Relaxed structures: amorphous Co68B22P10

A learned potential made each cell by melting and quenching, and DFT then relaxed it at 0 K.

A cell of the glass, with its volume free (22 B, 68 Co and 10 P atoms), relaxed in r2SCAN:
100
Lattice="9.8996 0 0 0 9.8996 0 0 0 9.8996" pbc="T T T"
Co 3.824 3.242 0.081
Co 9.755 5.591 0.096
Co 8.004 8.392 0.343
B 0.248 1.593 0.396
Co 1.264 3.434 0.422
Co 6.262 3.775 0.436
B 3.155 7.206 0.424
Co 4.68 5.614 0.499
Co 7.209 6.034 0.886
P 6.319 9.755 0.939
Co 4.229 0.705 1.099
Co 1.171 7.626 1.059
Co 4.923 8.027 1.113
Co 8.51 0.709 1.401
B 2.85 4.404 1.528
P 9.002 6.878 1.639
Co 1.207 0.201 1.824
P 7.7 2.805 1.846
P 3.061 8.78 2
Co 2.585 2.4 2.11
B 6.61 4.69 2.145
Co 0.187 2.337 2.318
B 1.137 4.119 2.282
Co 8.786 4.582 2.27
Co 3.106 6.381 2.343
Co 4.726 3.769 2.384
Co 6.258 1.4 2.534
B 4.357 1.822 2.729
Co 9.366 8.675 2.738
Co 5.473 6.165 2.826
Co 6.89 8.789 2.8
Co 0.701 6.069 3.021
Co 2.985 0.528 3.487
Co 2.722 4.405 3.65
Co 8.094 6.538 3.589
B 8.192 0.177 3.654
Co 1.783 8.27 3.725
B 4.923 0.457 3.783
Co 8.298 2.11 3.908
Co 4.347 8.378 3.885
Co 6.709 4.096 4.019
Co 0.387 0.502 4.217
Co 0.33 3.946 4.175
B 4.725 4.424 4.3
B 0 7.567 4.327
P 6.291 7.452 4.406
B 8.511 4.86 4.518
Co 4.733 2.428 4.6
Co 6.536 0.419 4.88
Co 1.901 6.136 5.045
Co 4.509 6.16 5.065
Co 8.211 8.508 5.054
Co 2.068 2.118 5.17
B 0.024 2.288 5.213
B 6.691 2.392 5.172
B 2.124 9.775 5.176
Co 4.107 0.355 5.731
Co 9.512 6.172 5.736
Co 3.215 4.163 5.913
Co 7.058 5.838 5.856
Co 8.226 3.425 5.952
Co 2.992 8.046 5.979
Co 0.674 8.491 6.015
Co 8.731 0.919 6.164
Co 5.624 4.027 6.281
Co 5.463 8.142 6.301
B 3.745 2.187 6.436
Co 0.807 3.971 6.377
B 3.4 6.128 6.668
B 7.073 9.465 6.781
B 8.8 8.837 6.917
Co 6.37 1.59 7.046
B 5.227 6.084 6.983
Co 2.101 0.483 7.174
Co 1.571 6.195 7.468
Co 7.452 7.505 7.506
B 0.217 9.796 7.54
Co 8.802 5.186 7.699
P 3.934 9.201 7.655
Co 2.461 2.922 7.839
P 8.172 2.44 7.946
Co 4.026 4.817 8.116
Co 4.231 1.311 8.321
Co 0.324 1.817 8.251
P 5.448 3.178 8.369
Co 6.486 5.282 8.376
Co 3.835 7.189 8.361
Co 9.754 7.676 8.359
Co 8.257 0.163 8.451
P 0.756 4.296 8.481
Co 5.93 9.242 8.637
B 8.197 6.497 9.067
B 1.799 7.416 9.071
P 6.114 7.174 9.32
Co 6.638 1.605 9.61
Co 2.89 9.099 9.643
Co 0.449 9.578 9.572
Co 2.258 1.406 9.728
Co 2.351 5.506 9.764
Co 8.783 3.157 9.895

A cell of the glass, with its volume free (22 B, 68 Co and 10 P atoms), relaxed in r2SCAN:
100
Lattice="9.8434 0 0 0 9.8434 0 0 0 9.8434" pbc="T T T"
B 2.699 5.391 0.106
Co 9.167 9.328 0.15
Co 6.657 2.936 0.218
B 7.519 8.027 0.162
Co 6.764 0.251 0.28
Co 8.747 1.93 0.367
Co 1.248 6.862 0.386
P 4.871 1.727 0.492
Co 3.216 3.447 0.519
B 9.376 5.771 0.657
Co 7.16 6.007 0.779
Co 0.89 4.356 0.979
Co 1.234 1.942 1.057
Co 1.643 9.295 1.178
Co 3.501 6.995 1.271
Co 4.51 9.435 1.335
B 3.717 5.025 1.606
Co 8.851 7.391 1.726
B 9.827 0.481 1.774
P 6.511 4.124 1.919
Co 6.454 8.137 1.923
Co 3.414 1.513 2.274
Co 6.058 1.639 2.295
Co 8.623 4.7 2.28
B 2.47 3.795 2.357
Co 8.026 9.83 2.35
P 1.342 6.869 2.531
Co 5.406 5.918 2.572
Co 8.82 2.208 2.797
B 0.887 3.024 2.784
B 4.55 7.782 2.774
Co 4.533 3.617 2.879
B 7.369 6.602 2.963
Co 2.794 8.636 3.236
Co 0.237 8.654 3.285
Co 1.12 1.023 3.361
Co 3.136 5.652 3.449
Co 0.94 4.852 3.532
B 5.95 7.453 3.786
Co 5.283 9.423 3.762
Co 6.763 3.43 3.951
P 7.125 1.131 4.115
Co 9.072 6.488 4.085
Co 2.57 2.942 4.167
P 3.06 0.742 4.346
Co 7.672 8.369 4.276
Co 4.938 1.851 4.641
P 8.569 4.382 4.575
Co 0.205 2.781 4.817
Co 1.61 6.98 4.776
Co 9.141 0.366 4.894
P 4.742 4.661 4.855
Co 6.647 5.968 4.954
Co 4.291 7.112 4.964
B 9.637 8.162 5.293
Co 1.575 9.163 5.397
B 6.087 8.029 5.5
Co 7.968 2.29 5.867
Co 0.282 5.284 5.917
Co 6.438 0.159 5.951
Co 4.009 9.712 6.049
P 1.672 3.71 6.106
Co 1.867 1.485 6.241
Co 3.707 3.284 6.324
Co 6.004 3.336 6.325
Co 2.743 5.642 6.348
B 2.94 7.761 6.394
Co 8.306 7.19 6.468
B 9.722 1.312 6.572
B 5.052 1.567 6.747
Co 7.877 4.712 6.687
B 8.117 0.57 6.879
Co 4.968 5.424 7.094
Co 1.021 7.209 7.179
Co 5.057 7.89 7.203
Co 9.771 3.18 7.335
Co 9.621 9.192 7.289
B 3.397 1.319 7.548
B 9.257 5.729 7.635
Co 2.39 9.233 7.744
Co 6.824 1.65 7.968
Co 7.223 8.833 8.071
Co 2.213 2.899 8.244
P 6.544 4.145 8.326
Co 6.894 6.388 8.27
Co 4.947 0.146 8.413
B 3.395 4.595 8.379
Co 4.681 2.823 8.452
Co 1.188 5.103 8.463
Co 3.224 6.727 8.465
B 8.445 0.652 8.621
Co 0.702 1.096 8.608
Co 9.057 7.121 8.993
B 0.857 8.482 8.98
Co 8.667 4.456 9.172
B 0.432 3.109 9.32
Co 2.974 0.979 9.586
Co 5.434 7.694 9.591
P 3.208 8.58 9.608
Co 4.976 5.207 9.685

A cell of the glass, with its volume free (22 B, 68 Co and 10 P atoms), relaxed in r2SCAN:
100
Lattice="9.8901 0 0 0 9.8901 0 0 0 9.8901" pbc="T T T"
Co 5.824 9.327 0.057
P 7.998 4.465 0.225
Co 0.02 0.351 0.305
B 1.811 1.525 0.312
Co 4.144 1.771 0.324
Co 2.489 9.488 0.548
B 2.312 5.306 0.7
Co 0.322 4.705 0.893
P 0.97 6.783 0.939
Co 6.562 6.036 0.997
P 7.832 9.409 0.971
Co 2.517 3.36 1.236
B 4.671 3.535 1.211
Co 4.361 7.746 1.414
Co 8.439 2.844 1.634
Co 6.25 1.549 1.687
Co 4.177 5.421 1.69
B 8.164 6.906 1.743
Co 9.582 8.347 1.741
B 2.747 1.415 1.794
Co 4.363 0.114 2.093
Co 0.705 1.65 2.053
Co 6.199 4.045 2.465
Co 6.305 8.843 2.516
Co 8.286 0.559 2.771
Co 4.299 2.408 2.847
P 0.319 3.775 2.846
Co 2.04 7.69 2.768
Co 2.084 5.175 2.886
B 7.574 5.704 2.914
Co 9.63 6.06 2.896
Co 2.221 0.179 3.201
Co 5.75 6.566 3.222
B 7.249 2.343 3.33
B 3.694 6.521 3.257
Co 8.042 7.86 3.566
Co 2.121 2.803 3.781
Co 8.3 4.049 3.782
Co 4.179 8.459 3.87
Co 0.21 9.25 3.937
Co 4.304 4.621 4.036
B 3.789 0.808 4.137
Co 5.87 0.778 4.101
Co 9.636 1.896 4.234
B 5.772 3 4.295
P 0.757 7.026 4.547
Co 0.625 4.659 4.95
Co 7.391 5.947 4.991
Co 2.742 6.288 5.044
Co 8.212 9.874 5.042
B 2.636 4.272 5.195
Co 6.24 8.074 5.23
Co 2.2 8.66 5.187
Co 7.473 2.31 5.349
Co 3.92 2.58 5.342
Co 1.722 1.066 5.473
P 5.016 6.236 5.49
Co 8.946 7.556 5.726
Co 4.287 9.845 5.845
B 6.426 0.021 5.924
P 8.433 4.179 5.912
Co 5.936 4.227 6.049
Co 5.643 1.679 6.567
Co 9.688 2.104 6.623
B 1.647 5.255 6.606
B 7.714 8.805 6.729
Co 1.992 3.203 6.758
B 3.158 1.457 6.878
Co 9.889 9.468 6.868
B 2.476 9.552 6.909
Co 1.385 7.275 7.022
Co 3.782 7.815 7.03
Co 3.676 5.285 7.1
Co 9.53 5.529 7.176
Co 7.702 0.874 7.336
Co 7.287 6.785 7.462
Co 5.898 8.819 7.633
B 9.336 7.456 7.757
Co 4.315 2.936 7.868
Co 7.929 3.552 7.963
P 5.743 4.852 8.134
Co 4.044 0.316 8.295
Co 1.601 0.858 8.285
B 9.415 0.98 8.34
B 2.461 8.714 8.441
Co 1.555 4.87 8.6
P 5.929 1.459 8.738
B 9.489 4.617 8.84
Co 8.217 8.875 8.769
P 2.431 2.938 8.905
Co 5.181 6.823 9.008
Co 0.665 8.256 9.189
Co 0.201 2.699 9.314
B 4.067 8.459 9.262
B 6.966 7.453 9.414
Co 3.923 4.685 9.45
Co 2.767 6.941 9.483
Co 7.836 1.42 9.721
Co 8.789 6.548 9.656
Co 6.131 3.421 9.78

A cell of the glass, with its volume free (22 B, 68 Co and 10 P atoms), relaxed in r2SCAN:
100
Lattice="9.8743 0 0 0 9.8743 0 0 0 9.8743" pbc="T T T"
B 4.69 5.193 0.116
B 6.901 7.563 0.057
Co 0.855 9.271 0.134
Co 4.979 3.216 0.194
Co 0.626 4.809 0.151
Co 4.168 0.884 0.458
Co 6.755 1.221 0.694
Co 9.276 1.183 0.671
Co 8.396 6.397 0.672
Co 1.803 1.358 1.007
B 6.802 3.27 0.978
Co 8.103 8.977 1.024
P 3.94 7.249 1.196
Co 5.506 8.752 1.207
P 0.011 3.106 1.346
Co 0.917 7.089 1.358
B 3.566 2.754 1.478
Co 5.966 6.271 1.534
B 7.594 4.801 1.683
Co 2.705 9.109 1.699
Co 3.819 4.905 1.872
B 1.859 5.467 1.912
Co 1.902 3.489 2.172
B 7.13 7.811 2.248
Co 5.377 2.205 2.297
B 9.02 7.541 2.295
Co 8.059 2.751 2.44
Co 9.668 5.064 2.422
Co 0.355 9.171 2.464
P 8.545 0.603 2.704
Co 6.531 0.059 2.945
Co 3.069 1.43 2.942
Co 6.185 4.303 3.081
Co 0.527 1.715 3.164
Co 2.887 7.028 3.152
Co 7.827 6.25 3.303
Co 4.222 9.346 3.384
P 4.607 5.724 3.711
Co 5.753 7.696 3.746
Co 0.311 7.043 3.926
B 4.868 1.293 3.988
Co 1.953 4.93 4.03
B 2.111 2.84 4.087
Co 4.133 3.405 4.133
Co 1.885 9.349 4.173
B 8.715 2.135 4.383
Co 6.573 2.168 4.457
B 9.721 5.134 4.484
Co 8.051 4.092 4.559
Co 7.97 8.486 4.717
B 7.737 0.72 5.116
Co 6.27 5.834 5.122
Co 0.431 3.185 5.166
B 6.069 3.915 5.159
P 2.045 7.33 5.247
Co 5.817 9.808 5.221
Co 9.779 0.563 5.337
Co 3.323 1.202 5.274
Co 3.87 8.451 5.6
Co 3.703 5.77 5.744
Co 8.494 6.273 5.764
Co 2.649 3.552 6.092
Co 0.978 5.567 6.123
Co 4.982 2.697 6.327
B 9.103 4.396 6.277
Co 0.143 8.154 6.271
B 6.474 1.4 6.36
Co 8.379 2.28 6.497
P 1.39 1.74 6.563
Co 6.027 7.963 6.665
Co 2.082 9.55 6.698
B 8.081 7.937 6.796
Co 7.142 4.287 6.985
Co 7.747 9.873 6.98
P 5.61 5.857 7.16
Co 4.54 0.293 7.375
Co 2.398 7.251 7.448
B 4.248 8.167 7.591
Co 0.529 3.537 7.69
P 2.172 5.022 7.867
Co 9.869 0.804 8.048
Co 4.26 4.524 8.102
B 0.919 8.639 8.123
Co 7.478 6.626 8.16
Co 6.411 1.904 8.264
P 4.136 2.309 8.297
Co 0.153 6.554 8.265
Co 2.365 1.02 8.601
P 8.688 4.921 8.707
Co 8.773 8.552 8.679
Co 6.274 9.244 8.862
B 7.999 0.624 8.984
Co 5.172 6.954 9.048
Co 8.413 2.807 9.056
B 0.777 2.246 9.306
Co 3.347 8.702 9.268
B 1.579 7.554 9.364
Co 2.514 3.372 9.56
Co 6.679 4.798 9.596
Co 2.747 5.996 9.751
